Relaxed structures from a DFT study of an adatom of B on free-standing monolayer h-BN

They can include metastable forms and reference structures, such as a clean host or a free molecule. Learned potentials proposed many of the starting structures, and made any amorphous part.

A slab (B82N81, charge -2, net moment 1 μB), relaxed in r2SCAN+rVV10:
163
Lattice="22.4948 0 0 -11.2474 19.4811 0 0 0 16" pbc="T T F"
N 0 10.098 7.048
B -1.249 10.818 7.041
B 1.249 10.818 7.041
N -3.749 12.264 7.042
N -1.249 12.263 7.023
N 1.25 12.263 7.023
N 3.749 12.264 7.042
B -2.499 12.984 7.031
B 0 12.984 7.021
B 2.499 12.984 7.032
N -2.498 14.428 7.035
N 0 14.427 7.024
N 2.498 14.428 7.036
B -1.249 15.149 7.036
B 1.249 15.149 7.037
N 10 1.441 7.135
N 12.495 1.441 7.135
B 11.247 2.163 7.139
B 11.247 6.493 7.142
N -3.75 7.936 7.137
N -1.25 7.934 7.119
N 1.25 7.934 7.119
N 3.75 7.936 7.136
N 6.249 7.936 7.14
N 8.748 7.937 7.131
N 11.247 7.937 7.125
N 13.747 7.937 7.131
N 16.246 7.936 7.14
B -4.996 8.654 7.118
B -2.497 8.651 7.103
B 0 8.65 7.092
B 2.497 8.651 7.103
B 4.996 8.654 7.117
B 7.496 8.657 7.12
B 9.997 8.658 7.117
B 12.498 8.658 7.117
B 14.999 8.657 7.121
N -4.999 10.1 7.079
N -2.499 10.099 7.059
N 2.499 10.099 7.059
N 4.999 10.1 7.079
N 7.498 10.101 7.094
N 9.998 10.103 7.1
N 12.497 10.103 7.1
N 14.997 10.101 7.094
B -6.247 10.822 7.079
B -3.748 10.819 7.058
B 3.748 10.819 7.058
B 6.247 10.822 7.079
B 8.747 10.824 7.093
B 11.247 10.825 7.097
B 13.748 10.824 7.093
N -6.248 12.266 7.067
N 6.248 12.266 7.068
N 8.748 12.268 7.088
N 11.247 12.269 7.094
N 13.747 12.268 7.088
B -7.498 12.99 7.083
B -4.998 12.986 7.056
B 4.998 12.987 7.057
B 7.498 12.99 7.083
B 9.998 12.993 7.099
B 12.497 12.993 7.099
N -7.497 14.432 7.098
N -4.997 14.429 7.064
N 4.997 14.429 7.065
N 7.497 14.432 7.099
N 9.998 14.435 7.119
N 12.497 14.435 7.118
B -8.747 15.159 7.131
B -6.247 15.154 7.095
B -3.748 15.151 7.059
B 3.748 15.151 7.06
B 6.247 15.154 7.096
B 8.747 15.159 7.132
B 11.247 15.162 7.138
N -6.245 16.594 7.129
N -3.746 16.592 7.083
N -1.249 16.592 7.055
N 1.249 16.592 7.055
N 3.746 16.592 7.084
N 6.245 16.594 7.13
B -4.996 17.316 7.128
B -2.498 17.315 7.082
B 0 17.314 7.066
B 2.498 17.315 7.083
B 4.996 17.316 7.129
N -2.496 18.756 7.111
N 0 18.757 7.09
N 2.496 18.756 7.112
B -1.249 19.479 7.111
B 1.249 19.479 7.112
B 7.501 -0.002 7.158
B 14.994 -0.002 7.16
N 7.504 1.44 7.188
N 14.991 1.44 7.19
B 8.749 2.163 7.166
B 13.746 2.163 7.168
N 8.75 3.606 7.177
N 11.247 3.606 7.15
N 13.745 3.606 7.178
B 7.496 4.326 7.211
B 9.997 4.327 7.159
B 12.498 4.327 7.159
B 14.999 4.326 7.212
N 0 5.769 7.237
N 5.001 5.771 7.243
N 7.5 5.771 7.189
N 9.998 5.772 7.152
N 12.497 5.772 7.153
N 14.995 5.771 7.19
N 17.494 5.771 7.244
B -3.744 6.487 7.213
B -1.248 6.483 7.202
B 1.248 6.483 7.202
B 3.745 6.487 7.212
B 6.244 6.489 7.19
B 8.746 6.492 7.156
B 13.749 6.492 7.157
B 16.251 6.489 7.191
N -8.745 16.597 7.18
N 8.745 16.597 7.181
N 11.247 16.602 7.183
B -9.995 17.329 7.223
B -7.495 17.322 7.187
B 7.495 17.322 7.188
B 9.995 17.328 7.224
N -4.991 18.755 7.174
N 4.991 18.755 7.176
B 0 0.001 7.317
B 5.005 0 7.252
B 17.49 0 7.254
N 5.013 1.438 7.306
N 17.482 1.438 7.308
B 6.251 2.161 7.254
B 16.244 2.161 7.256
N 6.254 3.606 7.267
N 16.241 3.606 7.268
B 4.992 4.322 7.316
B 17.502 4.322 7.317
N -2.502 5.774 7.258
N 2.502 5.774 7.257
N -9.992 18.763 7.31
N -7.487 18.755 7.26
N 7.487 18.755 7.262
N 9.992 18.763 7.311
B 2.515 0.014 7.384
B 19.98 0.014 7.386
N 0 1.444 7.371
B 3.753 2.154 7.443
B 18.742 2.154 7.444
N 3.759 3.607 7.427
N 18.736 3.607 7.429
B -2.488 4.323 7.405
B 0 4.318 7.419
B 2.488 4.323 7.404
N -1.261 3.627 7.513
N 1.261 3.627 7.512
N 2.542 1.422 7.569
N 19.953 1.422 7.57
B 1.275 2.148 7.845
B 21.22 2.148 7.845
B 0.001 1.897 8.979

A slab (B82N81, charge +1), relaxed in HSE06:
163
Lattice="22.4557 0 0 -11.2278 19.4472 0 0 0 16" pbc="T T F"
B 7.494 0.005 7.007
B 9.982 0.003 6.977
B 12.473 0.003 6.973
B 14.964 0.003 6.99
B 17.453 0.005 7.028
N 7.486 1.443 6.998
N 9.979 1.443 6.972
N 12.473 1.442 6.969
N 14.967 1.443 6.983
N 17.461 1.443 7.017
B 6.248 2.169 7.019
B 8.737 2.166 6.98
B 11.228 2.164 6.967
B 13.719 2.164 6.972
B 16.209 2.166 6.993
B 18.698 2.169 7.035
N 6.238 3.604 7.004
N 8.732 3.604 6.975
N 11.226 3.603 6.964
N 13.72 3.603 6.968
N 16.214 3.604 6.984
N 18.708 3.604 7.017
B 4.997 4.33 7.02
B 7.49 4.327 6.984
B 9.981 4.325 6.967
B 12.473 4.324 6.964
B 14.965 4.325 6.972
B 17.457 4.327 6.993
B 19.95 4.33 7.028
N -2.499 5.764 7.009
N -0.003 5.761 7.037
N 2.493 5.761 7.035
N 4.99 5.764 7.004
N 7.485 5.764 6.979
N 9.979 5.764 6.966
N 12.473 5.763 6.962
N 14.968 5.764 6.967
N 17.462 5.764 6.983
B -1.253 6.486 7.013
B 1.245 6.486 7.027
B 3.743 6.486 7.012
B 6.24 6.486 6.988
B 8.733 6.484 6.971
B 11.227 6.483 6.963
B 13.72 6.483 6.963
B 16.213 6.484 6.972
B 18.707 6.486 6.989
N -3.746 7.924 6.98
N -1.25 7.923 6.995
N 1.245 7.922 7.005
N 3.741 7.923 6.997
N 6.236 7.924 6.983
N 8.731 7.924 6.972
N 11.226 7.923 6.965
N 13.721 7.923 6.963
N 16.215 7.924 6.968
B -2.499 8.645 6.983
B -0.003 8.645 6.995
B 2.494 8.645 6.997
B 4.989 8.645 6.988
B 7.485 8.644 6.978
B 9.979 8.642 6.97
B 12.473 8.641 6.966
B 14.968 8.642 6.966
B 17.462 8.644 6.972
N -4.993 10.084 6.972
N -2.498 10.085 6.977
N -0.002 10.084 6.985
N 2.493 10.084 6.988
N 4.989 10.085 6.986
N 7.484 10.084 6.983
N 9.978 10.083 6.978
N 12.473 10.083 6.973
N 14.968 10.083 6.97
B -3.745 10.804 6.976
B -1.25 10.805 6.98
B 1.245 10.805 6.984
B 3.741 10.805 6.987
B 6.236 10.804 6.988
B 8.73 10.8 6.986
B 11.225 10.798 6.983
B 13.721 10.798 6.978
B 16.216 10.8 6.975
N -6.24 12.244 6.988
N -3.746 12.246 6.98
N -1.251 12.246 6.978
N 1.245 12.246 6.981
N 3.741 12.246 6.988
N 6.237 12.246 6.997
N 8.731 12.244 7.003
N 11.226 12.243 7.002
N 13.721 12.243 6.996
B -4.991 12.962 6.992
B -2.497 12.965 6.982
B -0.002 12.966 6.979
B 2.493 12.966 6.984
B 4.988 12.965 6.996
B 7.482 12.962 7.01
B 9.976 12.955 7.018
B 12.473 12.951 7.017
B 14.97 12.955 7.006
N -7.487 14.403 7.04
N -4.995 14.407 7.012
N -2.499 14.408 6.987
N -0.003 14.407 6.978
N 2.494 14.407 6.985
N 4.99 14.408 7.005
N 7.485 14.407 7.033
B -6.236 15.119 7.047
B -3.742 15.125 7.005
B -1.249 15.127 6.982
B 1.245 15.127 6.98
B 3.739 15.127 6.995
B 6.233 15.125 7.026
N -3.747 16.569 7.013
N -1.251 16.568 6.981
N 1.245 16.568 6.978
N 3.741 16.568 6.995
N 6.237 16.569 7.036
B -4.984 17.288 7.048
B -2.493 17.289 6.993
B -0.001 17.289 6.976
B 2.492 17.289 6.984
B 4.984 17.289 7.013
N -4.989 18.73 7.041
N -2.496 18.729 6.989
N -0.002 18.729 6.973
N 2.493 18.729 6.98
N 4.987 18.729 7.009
B 5.013 0.011 7.085
B 19.934 0.011 7.104
N 4.992 1.444 7.062
N 19.955 1.444 7.079
B 3.761 2.179 7.093
B 21.185 2.179 7.104
N -1.253 3.604 7.065
N 1.246 3.599 7.109
N 3.744 3.604 7.057
B -0.007 4.33 7.072
B 2.498 4.33 7.068
N 9.978 14.403 7.055
N 12.473 14.402 7.06
B 8.727 15.119 7.067
B 11.222 15.101 7.091
B 13.725 15.101 7.083
N -6.243 16.569 7.086
N 8.734 16.569 7.108
B 7.475 17.288 7.071
N 7.48 18.73 7.065
N -0.007 1.446 7.19
N 2.498 1.446 7.184
B 1.246 2.18 7.174
N -8.734 16.561 7.173
N 11.225 16.561 7.182
B -7.472 17.279 7.157
B 9.963 17.278 7.173
N -7.481 18.73 7.174
N 9.972 18.73 7.189
B 2.568 0.044 7.264
B 22.379 0.044 7.271
B 12.474 17.201 7.263
N -9.981 18.727 7.574
B -9.983 18.728 9.038

A slab (B82N81, net moment 1 μB), relaxed in HSE06:
163
Lattice="22.4557 0 0 -11.2278 19.4472 0 0 0 16" pbc="T T F"
N 1.245 12.246 6.946
B -0.003 12.966 6.95
B 2.492 12.966 6.95
B 7.484 0.002 7.019
B 9.978 0.002 6.981
B 12.471 0.002 6.97
B 14.964 0.003 6.996
N 7.484 1.442 7.02
N 9.979 1.442 6.984
N 12.473 1.442 6.974
N 14.968 1.442 6.999
B 6.236 2.163 7.047
B 8.731 2.163 7
B 11.225 2.163 6.978
B 13.719 2.163 6.984
B 16.213 2.164 7.032
N 6.237 3.604 7.033
N 8.731 3.603 6.998
N 11.226 3.603 6.98
N 13.721 3.603 6.985
N 16.216 3.603 7.02
B 4.989 4.323 7.04
B 7.483 4.323 7.008
B 9.978 4.323 6.987
B 12.473 4.324 6.981
B 14.968 4.324 6.996
B 17.464 4.323 7.034
N -2.496 5.762 7.025
N -0.001 5.764 7.031
N 2.494 5.766 7.021
N 4.989 5.764 7.01
N 7.484 5.764 6.996
N 9.979 5.764 6.986
N 12.474 5.764 6.982
N 14.969 5.764 6.988
N 17.464 5.762 7.006
B -3.743 6.483 7.004
B -1.248 6.483 7.012
B 1.247 6.484 7.009
B 3.741 6.484 7.002
B 6.236 6.483 6.995
B 8.731 6.484 6.988
B 11.226 6.484 6.984
B 13.721 6.484 6.984
B 16.217 6.484 6.991
N -3.744 7.923 6.983
N -1.249 7.924 6.981
N 1.246 7.925 6.977
N 3.741 7.925 6.977
N 6.236 7.925 6.98
N 8.731 7.924 6.986
N 11.226 7.925 6.989
N 13.721 7.925 6.987
N 16.216 7.924 6.984
B -4.992 8.644 6.981
B -2.497 8.644 6.975
B -0.002 8.644 6.97
B 2.493 8.644 6.968
B 4.988 8.644 6.973
B 7.483 8.644 6.982
B 9.978 8.644 6.991
B 12.474 8.645 6.993
B 14.969 8.645 6.988
N -4.992 10.085 6.979
N -2.497 10.085 6.965
N -0.002 10.085 6.955
N 2.493 10.085 6.954
N 4.988 10.085 6.964
N 7.483 10.085 6.982
N 9.979 10.085 7.001
N 12.473 10.086 7.006
N 14.968 10.086 6.995
B -6.24 10.806 6.993
B -3.745 10.805 6.973
B -1.25 10.805 6.957
B 1.245 10.805 6.95
B 3.74 10.804 6.956
B 6.235 10.803 6.974
B 8.731 10.804 6.999
B 11.226 10.805 7.017
B 13.721 10.806 7.011
N -6.24 12.247 7.005
N -3.745 12.246 6.976
N -1.25 12.246 6.955
N 3.74 12.246 6.954
N 6.235 12.245 6.98
N 8.731 12.245 7.017
N 11.226 12.246 7.046
N 13.72 12.247 7.034
B -7.487 12.968 7.032
B -4.992 12.967 6.996
B -2.497 12.966 6.967
B 4.987 12.964 6.971
B 7.482 12.962 7.009
N -4.992 14.407 7.009
N -2.497 14.407 6.972
N -0.002 14.407 6.951
N 2.493 14.407 6.953
N 4.988 14.406 6.981
N 7.481 14.403 7.032
B -6.239 15.128 7.043
B -3.745 15.127 6.994
B -1.25 15.127 6.963
B 1.245 15.127 6.953
B 3.739 15.126 6.97
B 6.233 15.124 7.02
N -3.744 16.568 7.003
N -1.249 16.567 6.968
N 1.245 16.568 6.957
N 3.74 16.567 6.979
N 6.234 16.567 7.048
B -4.991 17.289 7.036
B -2.497 17.288 6.987
B -0.003 17.288 6.963
B 2.491 17.288 6.968
B 4.984 17.287 7.016
N -4.99 18.728 7.044
N -2.496 18.728 6.993
N -0.002 18.728 6.968
N 2.492 18.728 6.973
N 4.984 18.728 7.021
B 4.991 0.003 7.088
B 17.451 0.004 7.079
N 4.991 1.443 7.09
N 17.462 1.442 7.082
B 3.741 2.163 7.132
B 18.708 2.165 7.137
N -1.249 3.603 7.125
N 1.249 3.609 7.114
N 3.743 3.605 7.081
N 18.711 3.601 7.082
B -2.494 4.322 7.077
B 0.001 4.324 7.091
B 2.496 4.325 7.071
B 9.979 12.963 7.054
B 12.473 12.967 7.063
N -7.488 14.408 7.058
N 9.978 14.406 7.103
N 12.472 14.408 7.112
B -8.734 15.13 7.108
B 8.727 15.115 7.092
N -6.239 16.568 7.062
B -7.484 17.29 7.118
B 7.474 17.283 7.122
N -7.48 18.728 7.134
N 7.472 18.727 7.145
B 2.502 0.001 7.234
N 2.499 1.446 7.221
N 19.956 1.439 7.25
B -1.234 2.167 7.245
B 1.249 2.171 7.224
B 11.227 15.123 7.16
N -8.734 16.568 7.151
N 8.724 16.559 7.152
B 19.914 0.015 7.284
N 0.006 1.466 7.335
N 11.222 16.568 7.267
B 9.967 17.243 7.292
B -9.97 17.3 7.263
N -9.958 18.724 7.344
N 9.938 18.707 7.522
B 0.059 0.039 7.661
B 10.321 18.932 9.054

A slab (B82N81, net moment 1 μB), relaxed in HSE06:
163
Lattice="22.4557 0 0 -11.2278 19.4472 0 0 0 16" pbc="T T F"
B 9.979 -0.001 7.018
B 12.473 -0.001 6.98
B 14.966 -0.001 6.974
B 17.459 0 6.999
N 9.979 1.44 7.018
N 12.474 1.439 6.979
N 14.968 1.439 6.974
N 17.463 1.44 7
B 8.731 2.16 7.049
B 11.226 2.16 6.994
B 13.72 2.16 6.973
B 16.214 2.16 6.985
B 18.709 2.161 7.031
N 8.732 3.601 7.034
N 11.226 3.6 6.987
N 13.721 3.6 6.971
N 16.216 3.6 6.984
N 18.711 3.6 7.023
B 7.484 4.32 7.048
B 9.978 4.32 7.001
B 12.473 4.32 6.975
B 14.968 4.321 6.975
B 17.463 4.321 6.999
B 19.959 4.32 7.041
N -2.497 5.76 7.018
N -0.001 5.759 7.04
N 4.99 5.763 7.042
N 7.484 5.761 7.016
N 9.979 5.761 6.987
N 12.474 5.761 6.972
N 14.969 5.761 6.975
N 17.464 5.761 6.994
B -1.248 6.48 7.018
B 1.247 6.481 7.029
B 3.742 6.481 7.03
B 6.237 6.482 7.016
B 8.731 6.481 6.993
B 11.226 6.481 6.976
B 13.721 6.481 6.973
B 16.216 6.481 6.985
B 18.711 6.481 7.002
N -3.744 7.921 6.995
N -1.249 7.921 6.996
N 1.246 7.921 6.997
N 3.741 7.922 6.996
N 6.236 7.922 6.99
N 8.731 7.922 6.98
N 11.226 7.922 6.974
N 13.721 7.922 6.978
N 16.216 7.922 6.988
B -2.497 8.642 6.992
B -0.002 8.641 6.988
B 2.493 8.641 6.987
B 4.988 8.642 6.985
B 7.483 8.641 6.981
B 9.978 8.641 6.977
B 12.474 8.641 6.98
B 14.969 8.642 6.988
B 17.464 8.642 6.993
N -4.992 10.083 6.998
N -2.497 10.082 6.985
N -0.002 10.082 6.973
N 2.493 10.082 6.968
N 4.988 10.083 6.97
N 7.483 10.082 6.974
N 9.978 10.082 6.979
N 12.474 10.082 6.992
N 14.969 10.083 7.001
B -3.745 10.803 6.994
B -1.25 10.803 6.977
B 1.245 10.802 6.966
B 3.74 10.802 6.965
B 6.235 10.802 6.97
B 8.73 10.801 6.979
B 11.226 10.801 6.993
B 13.721 10.802 7.008
B 16.216 10.803 7.008
N -6.24 12.244 7.027
N -3.745 12.244 7.001
N -1.25 12.243 6.974
N 1.245 12.243 6.96
N 3.74 12.243 6.959
N 6.235 12.243 6.969
N 8.73 12.242 6.986
N 11.226 12.242 7.011
N 13.721 12.243 7.035
B -4.992 12.965 7.025
B -2.497 12.964 6.991
B -0.002 12.963 6.967
B 2.493 12.963 6.958
B 4.987 12.963 6.964
B 7.482 12.962 6.982
B 9.977 12.959 7.007
B 12.474 12.96 7.043
N -4.993 14.405 7.049
N -2.498 14.404 7.001
N -0.002 14.404 6.969
N 2.493 14.404 6.958
N 4.988 14.404 6.967
N 7.483 14.403 6.992
N 9.976 14.4 7.028
B -3.744 15.126 7.036
B -1.25 15.125 6.989
B 1.245 15.124 6.965
B 3.74 15.124 6.964
B 6.234 15.123 6.983
B 8.728 15.121 7.021
N -1.249 16.565 6.999
N 1.246 16.565 6.97
N 3.74 16.565 6.967
N 6.235 16.564 6.99
N 8.729 16.564 7.044
B -2.496 17.286 7.034
B -0.002 17.285 6.986
B 2.492 17.285 6.969
B 4.986 17.285 6.978
B 7.479 17.285 7.018
N -2.494 18.726 7.045
N -0.001 18.726 6.991
N 2.493 18.726 6.972
N 4.987 18.726 6.98
N 7.479 18.725 7.02
B 7.487 0 7.092
B 19.947 0.002 7.071
N 7.486 1.44 7.098
N 19.958 1.439 7.076
B 6.237 2.16 7.142
B 21.203 2.162 7.133
N -1.249 3.599 7.086
N 1.246 3.6 7.134
N 3.744 3.606 7.13
N 6.238 3.602 7.096
B 0.001 4.32 7.087
B 2.497 4.322 7.108
B 4.991 4.323 7.089
N 2.494 5.762 7.052
B 14.969 12.964 7.052
N -7.488 14.405 7.099
N 12.473 14.403 7.088
B -6.239 15.127 7.098
B 11.222 15.112 7.079
B 13.722 15.12 7.145
N -6.239 16.565 7.143
N -3.743 16.565 7.058
N 11.219 16.557 7.134
B -4.989 17.287 7.114
B 9.97 17.28 7.109
N -4.985 18.726 7.134
N 9.968 18.724 7.129
N -0.004 1.436 7.241
N 4.994 1.443 7.227
B 1.261 2.164 7.243
B 3.744 2.168 7.23
N -8.738 16.565 7.249
B -6.231 19.445 7.233
B 22.409 0.011 7.267
N 2.501 1.463 7.331
B 12.462 17.241 7.272
B -7.475 17.296 7.25
N -7.464 18.721 7.334
N -10.021 18.704 7.499
B 2.552 0.034 7.644
B -9.646 18.925 9.042

A slab (B82N81, charge -1), relaxed in HSE06:
163
Lattice="22.4557 0 0 -11.2278 19.4472 0 0 0 16" pbc="T T F"
N -2.489 10.081 6.65
N 0.006 10.081 6.634
N 2.501 10.081 6.634
B -1.242 10.8 6.637
B 1.253 10.8 6.628
B 3.748 10.801 6.639
N -1.242 12.241 6.632
N 1.253 12.241 6.621
N 3.748 12.241 6.634
B 0.006 12.961 6.627
B 2.501 12.962 6.628
N 0.006 14.402 6.633
N 2.5 14.402 6.634
B 1.254 15.122 6.638
N 9.985 1.437 6.706
N 12.481 1.437 6.696
N 14.977 1.436 6.732
B 8.735 2.155 6.728
B 11.233 2.156 6.701
B 13.732 2.155 6.713
N 8.737 3.597 6.724
N 11.233 3.598 6.703
N 13.729 3.597 6.714
B 7.486 4.316 6.738
B 9.984 4.317 6.709
B 12.482 4.317 6.706
B 14.981 4.316 6.729
N -2.489 5.76 6.741
N 0.006 5.762 6.746
N 2.5 5.76 6.744
N 4.994 5.758 6.734
N 7.49 5.758 6.715
N 9.985 5.759 6.703
N 12.481 5.759 6.702
N 14.977 5.758 6.714
N 17.473 5.758 6.731
B -3.733 6.476 6.718
B -1.24 6.476 6.719
B 1.252 6.476 6.719
B 3.745 6.476 6.717
B 6.24 6.477 6.71
B 8.736 6.478 6.703
B 11.233 6.479 6.701
B 13.73 6.479 6.705
B 16.227 6.477 6.712
N -3.736 7.92 6.684
N -1.242 7.921 6.674
N 1.253 7.921 6.67
N 3.748 7.92 6.675
N 6.243 7.919 6.683
N 8.738 7.92 6.694
N 11.233 7.92 6.702
N 13.729 7.92 6.702
N 16.224 7.92 6.695
B -4.983 8.639 6.684
B -2.488 8.639 6.668
B 0.006 8.638 6.658
B 2.5 8.638 6.658
B 4.994 8.639 6.669
B 7.49 8.641 6.686
B 9.985 8.642 6.703
B 12.481 8.642 6.708
B 14.977 8.641 6.7
N -4.984 10.081 6.676
N 4.996 10.081 6.652
N 7.491 10.081 6.683
N 9.986 10.082 6.715
N 12.481 10.082 6.723
N 14.976 10.081 6.704
B -6.232 10.803 6.696
B -3.737 10.801 6.662
B 6.243 10.803 6.669
B 8.739 10.805 6.71
B 11.233 10.806 6.737
B 13.729 10.805 6.727
N -6.231 12.242 6.708
N -3.736 12.241 6.664
N 6.243 12.242 6.675
N 8.738 12.243 6.733
B -7.48 12.966 6.747
B -4.985 12.963 6.694
B -2.49 12.962 6.651
B 4.997 12.963 6.659
B 7.492 12.966 6.717
N -4.983 14.401 6.71
N -2.489 14.402 6.66
N 4.995 14.402 6.671
N 7.49 14.402 6.744
B -3.738 15.123 6.693
B -1.242 15.122 6.652
B 3.75 15.123 6.658
B 6.245 15.125 6.72
N -3.736 16.562 6.71
N -1.242 16.562 6.665
N 1.253 16.562 6.651
N 3.747 16.562 6.674
N 6.241 16.561 6.747
B -2.491 17.283 6.695
B 0.006 17.283 6.664
B 2.502 17.283 6.669
B 4.999 17.283 6.72
N -2.489 18.723 6.709
N 0.006 18.723 6.678
N 2.501 18.723 6.686
N 4.995 18.723 6.742
B -3.741 19.442 6.749
B -1.243 19.443 6.697
B 1.255 19.443 6.686
B 3.753 19.442 6.719
N 7.49 1.436 6.756
N 17.472 1.436 6.832
B 6.235 2.154 6.798
B 16.232 2.154 6.775
N 3.747 3.598 6.847
N 6.242 3.597 6.777
N 16.225 3.597 6.761
N 18.72 3.598 6.831
B -2.483 4.313 6.813
B 0.006 4.314 6.831
B 2.494 4.313 6.822
B 4.988 4.313 6.786
B 17.479 4.313 6.774
N 11.233 12.243 6.776
N 13.729 12.243 6.755
B 9.987 12.971 6.786
B 12.48 12.97 6.797
N -7.478 14.402 6.778
N 9.985 14.403 6.847
B -8.728 15.13 6.846
B -6.233 15.125 6.758
B 8.739 15.13 6.822
N -6.229 16.561 6.786
B -4.987 17.283 6.759
B 7.494 17.285 6.831
N -4.984 18.722 6.778
B -6.239 19.441 6.847
B 6.251 19.441 6.813
N 4.995 1.436 6.86
B 18.732 2.15 6.9
B 3.734 2.15 6.922
N -1.242 3.603 6.868
N 1.253 3.603 6.875
N 12.481 14.403 6.86
B 11.233 15.138 6.922
N -8.723 16.561 6.9
N 8.734 16.561 6.875
B -7.483 17.285 6.864
N -7.475 18.721 6.9
N 7.487 18.721 6.868
N 2.503 1.439 7.048
N 19.963 1.439 7.028
B -1.225 2.154 7.03
B 1.235 2.155 7.04
N 11.233 16.56 7.047
B 9.98 17.3 7.04
B 8.749 19.431 7.03
B -9.97 17.3 7.052
B -8.739 19.431 7.053
N 0.005 1.467 7.177
N -9.951 18.71 7.189
N 9.96 18.71 7.176
B 0.003 -0.002 7.636
B -11.227 19.444 9.379

A slab (B82N81, charge +1), relaxed in rev-vdW-DF2:
163
Lattice="22.5838 0 0 -11.2919 19.5581 0 0 0 16" pbc="T T F"
N 13.801 3.622 6.943
B 12.547 4.347 6.941
B 15.053 4.348 6.941
N 12.547 5.795 6.93
N 15.055 5.795 6.934
B 11.293 6.519 6.943
B 13.8 6.519 6.932
N 13.801 7.967 6.941
B 12.547 0.002 7.023
B 15.051 0.002 7.016
B 17.554 0.004 7.038
N 10.039 1.45 7.02
N 12.547 1.449 6.989
N 15.054 1.449 6.982
N 17.562 1.45 7.006
B 8.79 2.177 7.029
B 11.294 2.175 6.987
B 13.799 2.175 6.968
B 16.304 2.177 6.978
B 18.807 2.18 7.021
N 8.785 3.623 7.003
N 11.293 3.622 6.959
N 16.309 3.623 6.956
N 18.817 3.623 6.999
B 10.041 4.348 6.971
B 7.535 4.35 7.021
B 17.559 4.35 6.97
B 20.066 4.354 7.026
N -2.511 5.796 7.018
N 7.53 5.796 7.009
N 10.038 5.795 6.959
N 17.564 5.796 6.964
B -1.258 6.522 7.047
B 6.278 6.522 7.035
B 8.786 6.52 6.984
B 16.308 6.52 6.95
B 18.816 6.522 6.993
N -3.765 7.968 7.003
N 6.274 7.968 7.038
N 8.783 7.968 6.99
N 11.292 7.967 6.951
N 16.31 7.968 6.961
B -5.02 8.692 6.991
B -2.511 8.693 7.034
B 7.53 8.691 7.021
B 10.038 8.689 6.979
B 12.547 8.689 6.955
B 15.055 8.69 6.961
N -5.019 10.14 7.016
N 7.528 10.14 7.039
N 10.037 10.139 7.002
N 12.547 10.139 6.983
N 15.056 10.139 6.989
B -3.764 10.864 7.047
B 8.782 10.86 7.033
B 11.292 10.857 7.008
B 13.802 10.858 7.004
B 16.311 10.86 7.02
N 11.292 12.31 7.046
N 13.801 12.31 7.046
N 2.509 18.834 7.033
N 5.017 18.835 7.038
B 7.54 0.004 7.097
B 10.042 0.002 7.051
B 20.049 0.009 7.109
N 5.024 1.451 7.133
N 7.532 1.451 7.069
N 20.07 1.451 7.072
B 3.785 2.19 7.15
B 6.287 2.181 7.084
B 21.308 2.19 7.106
N -1.258 3.624 7.071
N 1.255 3.619 7.145
N 3.768 3.624 7.111
N 6.277 3.624 7.058
B -0.005 4.353 7.098
B 2.514 4.354 7.118
B 5.028 4.354 7.075
N -0.001 5.793 7.076
N 2.51 5.793 7.093
N 5.021 5.796 7.06
B 1.255 6.522 7.086
B 3.767 6.522 7.076
N -1.255 7.967 7.05
N 1.255 7.966 7.082
N 3.765 7.967 7.075
B -0.001 8.693 7.073
B 2.51 8.693 7.084
B 5.02 8.693 7.063
N -2.51 10.141 7.052
N 0 10.14 7.083
N 2.51 10.14 7.092
N 5.019 10.141 7.075
B -1.255 10.865 7.077
B 1.255 10.866 7.095
B 3.764 10.865 7.091
B 6.274 10.864 7.066
N -6.273 12.312 7.058
N -3.765 12.314 7.075
N -1.255 12.314 7.092
N 1.255 12.314 7.103
N 3.765 12.314 7.1
N 6.274 12.314 7.083
N 8.783 12.312 7.061
B -5.018 13.034 7.084
B -2.509 13.037 7.093
B 0 13.039 7.102
B 2.509 13.039 7.104
B 5.018 13.037 7.097
B 7.527 13.034 7.083
B 10.035 13.026 7.071
B 12.547 13.023 7.069
B 15.058 13.027 7.074
N -7.528 14.483 7.125
N -5.021 14.488 7.12
N -2.511 14.488 7.109
N 0 14.488 7.104
N 2.51 14.488 7.102
N 5.02 14.488 7.1
N 7.53 14.488 7.103
N 10.037 14.483 7.11
N 12.547 14.482 7.122
B -6.269 15.204 7.148
B -3.761 15.21 7.123
B -1.253 15.212 7.106
B 1.255 15.212 7.098
B 3.763 15.212 7.095
B 6.271 15.21 7.101
B 8.779 15.204 7.123
B 11.287 15.185 7.145
N -3.765 16.662 7.131
N -1.255 16.662 7.098
N 1.255 16.661 7.081
N 3.764 16.662 7.077
N 6.275 16.662 7.093
B -2.505 17.386 7.106
B 0.001 17.386 7.077
B 2.508 17.386 7.064
B 5.014 17.386 7.069
B 7.519 17.386 7.109
N -5.014 18.836 7.14
N -2.507 18.835 7.085
N 0.001 18.835 7.05
N 7.524 18.835 7.079
B 5.044 0.01 7.166
N -0.006 1.453 7.202
N 2.515 1.454 7.228
B 1.254 2.191 7.205
B 13.806 15.185 7.156
N -8.782 16.653 7.242
N -6.276 16.662 7.19
N 8.785 16.662 7.15
N 11.29 16.653 7.226
B -7.513 17.376 7.241
B -5.009 17.386 7.157
B 10.022 17.376 7.206
N -7.521 18.837 7.247
N 10.03 18.836 7.204
B 2.582 0.043 7.31
B 22.509 0.043 7.284
B 12.546 17.3 7.307
N -10.04 18.835 7.592
B -10.056 18.842 9.07
